Relaxed structures: Ag on InAlP2(110)

The contact is strained to fit the semiconductor's face, in one or more orientations, and the learned potential PET-MAD chose the terminations. DFT then relaxed each cell, with the semiconductor's middle held.

A periodic cell with two interfaces (Ag35Al14In12P27), relaxed in r2SCAN:
88
Lattice="4.0118 5.692 0 -4.0118 5.692 0 2.8558 1.2877 39.5078" pbc="T T T"
In -2.006 2.846 0
In 2.006 2.846 0
P 0 4.398 0
P 0 10.09 0
Al 0 5.692 2.006
Al 4.012 5.692 2.006
P -2.006 6.986 2.006
P 2.006 6.986 2.006
In 2.006 2.846 4.012
P 0 4.398 4.012
In 2.006 8.538 4.012
P 0 10.09 4.012
Al 0 5.692 6.018
Al 4.012 5.692 6.018
P -2.006 6.986 6.018
P 2.006 6.986 6.018
In 2.001 2.833 8.039
P -0.006 4.39 8.013
In 1.998 8.526 8.038
P -0.006 10.083 8.009
Al -0.015 5.679 10.012
Al 3.993 5.68 10.006
P -2.022 6.971 10.05
P 1.989 6.974 10.051
P -0.011 4.374 11.998
P -0.015 10.072 11.986
In 2.011 2.813 12.081
In 2.003 8.511 12.081
Al -0.023 5.633 14.052
Al 3.982 5.62 14.053
P -2.05 6.961 14.178
P 1.966 6.966 14.173
Ag 0.875 3.405 15.133
Ag 0.866 9.093 15.136
Ag -1.07 4.827 16.494
Ag 2.946 4.826 16.5
Ag 2.857 7.639 16.547
Ag -1.151 7.632 16.551
Ag 0.865 3.388 18.042
Ag 0.877 6.22 18.01
Ag 4.892 6.218 18.014
Ag 0.865 9.079 18.044
Ag -1.158 4.808 19.502
Ag 2.849 4.803 19.51
Ag 2.886 7.643 19.478
Ag -1.123 7.656 19.475
Ag 0.851 3.388 20.986
Ag 0.863 6.234 20.991
Ag 4.86 6.231 20.993
Ag 0.881 9.076 20.984
Ag -1.148 4.827 22.436
Ag 2.866 4.803 22.419
Ag -1.147 7.673 22.4
Ag 2.867 7.639 22.452
Ag 0.841 6.269 23.941
Ag 4.889 6.27 23.946
Ag 0.748 3.386 24.025
Ag 0.973 9.083 24.024
Ag 2.863 4.866 25.193
Ag -1.14 7.749 25.276
Ag 2.865 10.514 25.485
Ag 2.87 7.701 25.812
Ag 1.169 3.627 27.067
Ag 0.542 9.316 27.063
Ag 0.41 6.464 27.198
Ag 5.324 6.47 27.194
P 2.873 5.681 27.557
Ag 2.861 10.165 28.451
P 0.904 8.311 29.384
P 4.818 8.31 29.385
Al 2.859 6.945 29.541
Al -1.149 7.039 29.49
In 0.86 4.125 31.458
P 2.859 5.668 31.528
In 0.846 9.816 31.457
P 2.859 11.383 31.49
Al -1.156 6.98 33.49
Al 2.856 6.98 33.49
P 0.85 8.274 33.49
P 4.862 8.274 33.49
In 0.85 4.134 35.496
P 2.856 5.686 35.496
In 0.85 9.826 35.496
P 2.856 11.378 35.496
Al -1.156 6.98 37.502
Al 2.856 6.98 37.502
P 0.85 8.274 37.502
P 4.862 8.274 37.502

A periodic cell with two interfaces (Ag48Al18In21P39), relaxed in r2SCAN:
126
Lattice="0 5.692 0 -12.0354 0 0 -3.7573 2.8352 38.4968" pbc="T T T"
In -10.03 2.846 0
In -6.018 2.846 0
In -2.006 2.846 0
P -8.024 4.398 0
P -4.012 4.398 0
P 0 4.398 0
P -10.03 1.294 2.006
P -6.018 1.294 2.006
P -2.006 1.294 2.006
Al -12.035 5.692 2.006
Al -8.024 5.692 2.006
Al -4.012 5.692 2.006
In -10.03 2.846 4.012
In -6.018 2.846 4.012
In -2.006 2.846 4.012
P -12.035 4.398 4.012
P -8.024 4.398 4.012
P -4.012 4.398 4.012
P -10.03 1.294 6.018
P -6.018 1.294 6.018
P -2.006 1.294 6.018
Al -12.035 5.692 6.018
Al -8.024 5.692 6.018
Al -4.012 5.692 6.018
P -12.038 4.377 8
P -8.026 4.372 7.99
P -4.008 4.375 7.995
In -10.033 2.823 8.062
In -6.016 2.827 8.056
In -2.006 2.821 8.068
Al -12.039 5.668 9.989
Al -8.025 5.666 9.976
Al -4.006 5.664 9.984
P -10.034 1.288 10.102
P -6.013 1.281 10.078
P -2.004 1.289 10.123
P -8.006 4.339 11.934
P -4.011 4.328 11.947
P -12.042 4.341 11.966
In -6.036 2.77 12.232
In -9.98 2.802 12.26
In -2.024 2.783 12.315
Ag -1.789 5.907 13.213
Ag -10.794 6.07 13.291
Ag -4.813 6.175 13.349
Ag -7.803 6.286 13.388
Ag -12.366 1.885 15.108
Ag -3.172 1.916 15.103
Ag -9.424 1.977 15.154
Ag -6.247 1.998 15.175
Ag -12.297 4.676 15.234
Ag -3.312 4.698 15.239
Ag -9.282 4.746 15.263
Ag -6.317 4.766 15.276
Ag -10.829 3.318 17.224
Ag -7.81 3.327 17.219
Ag -4.775 3.323 17.216
Ag -1.78 3.305 17.207
Ag -1.779 6.144 17.203
Ag -10.831 6.177 17.21
Ag -7.814 6.226 17.212
Ag -4.769 6.2 17.199
Ag -12.323 1.891 19.231
Ag -3.281 1.894 19.228
Ag -6.296 4.77 19.239
Ag -9.315 1.921 19.263
Ag -6.296 1.922 19.256
Ag -12.326 4.737 19.281
Ag -3.284 4.74 19.269
Ag -9.315 4.764 19.253
Ag -13.825 3.295 21.301
Ag -10.842 3.344 21.306
Ag -4.775 3.342 21.294
Ag -7.803 3.381 21.293
Ag -13.826 6.149 21.298
Ag -10.836 6.168 21.289
Ag -7.808 6.172 21.287
Ag -4.778 6.166 21.278
Ag -9.291 1.914 23.233
Ag -6.328 1.909 23.229
Ag -12.305 1.84 23.268
Ag -3.324 1.836 23.264
Ag -9.398 4.837 23.337
Ag -6.208 4.833 23.335
Ag -12.424 4.745 23.408
Ag -3.219 4.74 23.4
Ag -7.808 3.449 25.108
Ag -10.801 3.286 25.177
Ag -4.827 3.264 25.186
Ag -13.835 3.028 25.301
In -13.786 5.614 26.168
In -9.746 5.63 26.259
In -5.808 5.635 26.25
P -11.794 7.173 26.541
P -3.75 7.175 26.536
P -7.776 7.184 26.563
P -13.789 4.131 28.371
P -9.783 4.123 28.41
P -5.758 4.127 28.405
Al -11.79 2.813 28.509
Al -7.77 2.816 28.522
Al -3.753 2.813 28.508
In -13.788 5.659 30.43
In -9.779 5.663 30.44
In -5.761 5.663 30.439
P -11.785 7.215 30.498
P -7.77 7.21 30.505
P -3.755 7.215 30.497
Al -11.781 2.835 32.479
Al -7.769 2.835 32.479
Al -3.757 2.835 32.479
P -13.787 4.129 32.479
P -9.775 4.129 32.479
P -5.763 4.129 32.479
In -13.787 5.681 34.485
In -9.775 5.681 34.485
In -5.763 5.681 34.485
P -11.781 7.233 34.485
P -7.769 7.233 34.485
P -3.757 7.233 34.485
Al -11.781 2.835 36.491
Al -7.769 2.835 36.491
Al -3.757 2.835 36.491
P -13.787 4.129 36.491
P -9.775 4.129 36.491
P -5.763 4.129 36.491

A periodic cell with two interfaces (Ag47Al18In21P39), relaxed in r2SCAN:
125
Lattice="4.0118 5.692 0 -8.0236 5.692 0 4.0446 -0.2388 38.0494" pbc="T T T"
In -2.006 2.846 0
In 2.006 2.846 0
P -4.012 4.398 0
P 0 4.398 0
In -2.006 8.538 0
P -4.012 10.09 0
Al -4.012 5.692 2.006
Al 0 5.692 2.006
Al 4.012 5.692 2.006
P -6.018 6.986 2.006
P -2.006 6.986 2.006
P 2.006 6.986 2.006
In -2.006 2.846 4.012
In 2.006 2.846 4.012
P -4.012 4.398 4.012
P 0 4.398 4.012
In -2.006 8.538 4.012
P -4.012 10.09 4.012
Al -4.012 5.692 6.018
Al 0 5.692 6.018
Al 4.012 5.692 6.018
P -6.018 6.986 6.018
P -2.006 6.986 6.018
P 2.006 6.986 6.018
In -2.013 2.844 8.021
P -4.012 4.393 8.032
P 0.001 4.375 7.974
P -4.02 10.068 8.014
In 2.001 2.818 8.06
In -2.006 8.518 8.07
Al -0.009 5.688 9.938
Al 3.984 5.634 10.03
P -6.019 6.906 10.046
P 1.991 6.989 10.037
Al -3.994 5.653 10.068
P -2.002 6.989 10.106
P 0.011 4.258 11.812
In -2.144 2.944 12.037
P 4.018 4.318 12.034
In 2.003 2.663 12.141
P -4.093 4.551 12.175
In -1.962 8.41 12.292
Ag 1.029 6.006 13.141
Ag 3.811 6.658 13.207
Ag -3.586 6.148 14.124
Ag -2.201 10.845 14.384
Ag 0.358 3.382 14.515
Ag 3.051 4.256 14.526
Ag -1.011 7.153 14.58
Ag 1.735 8.085 14.76
Ag 2.383 1.827 15.801
Ag -2.987 8.492 15.893
Ag -1.661 4.803 16.023
Ag -0.299 9.554 15.988
Ag 1.024 5.675 16.064
Ag 3.747 6.597 16.062
Ag 3.036 4.182 17.424
Ag -3.674 6.216 17.411
Ag -2.314 10.875 17.42
Ag 0.351 3.284 17.469
Ag -0.958 7.16 17.5
Ag 1.695 8.085 17.557
Ag 2.339 1.856 18.92
Ag -2.992 8.535 18.917
Ag -0.311 9.54 18.945
Ag -1.651 4.793 18.972
Ag 1.039 5.659 18.962
Ag 3.692 6.585 18.951
Ag 0.338 3.257 20.428
Ag 3.011 4.181 20.426
Ag 5.705 5.191 20.427
Ag -3.667 6.22 20.432
Ag -0.952 7.161 20.396
Ag 1.679 8.08 20.423
Ag -1.675 4.796 21.902
Ag 1.014 5.639 21.871
Ag 3.703 6.545 21.854
Ag -2.997 8.541 21.882
Ag -0.293 9.599 21.926
Ag 2.336 1.804 21.974
Ag -1.027 7.243 23.268
Ag 1.703 8.051 23.261
Ag 0.346 3.27 23.375
Ag 3.044 4.137 23.372
Ag 5.788 5.112 23.511
Ag -3.835 6.497 23.802
Ag 3.752 6.506 24.727
Ag -1.754 5.08 24.788
Ag 0.989 5.805 24.765
In 2.109 2.381 25.718
In -1.95 8.226 25.728
P 4.052 4.163 25.924
P -0.005 10.003 25.878
In 1.877 8.223 26.105
P 0.073 3.969 26.259
P 2.049 1.028 27.937
P -1.958 6.773 27.931
Al -3.959 5.44 27.978
Al 4.057 5.397 27.987
Al 0.013 5.429 28.121
P 2.029 6.694 28.113
In 2.048 2.575 29.97
P 4.05 4.145 30.02
In -1.967 8.283 29.985
P 0.028 9.864 30.012
P 0.037 4.125 30.085
In 2.024 8.314 30.056
P 2.039 1.055 32.032
Al -3.979 5.453 32.032
Al 0.033 5.453 32.032
Al 4.045 5.453 32.032
P -1.973 6.747 32.032
P 2.039 6.747 32.032
In 2.039 2.607 34.038
P 0.033 4.159 34.038
P 4.045 4.159 34.038
In -1.973 8.299 34.038
In 2.039 8.299 34.038
P 0.033 9.851 34.038
P 2.039 1.055 36.044
Al -3.979 5.453 36.044
Al 0.033 5.453 36.044
Al 4.045 5.453 36.044
P -1.973 6.747 36.044
P 2.039 6.747 36.044
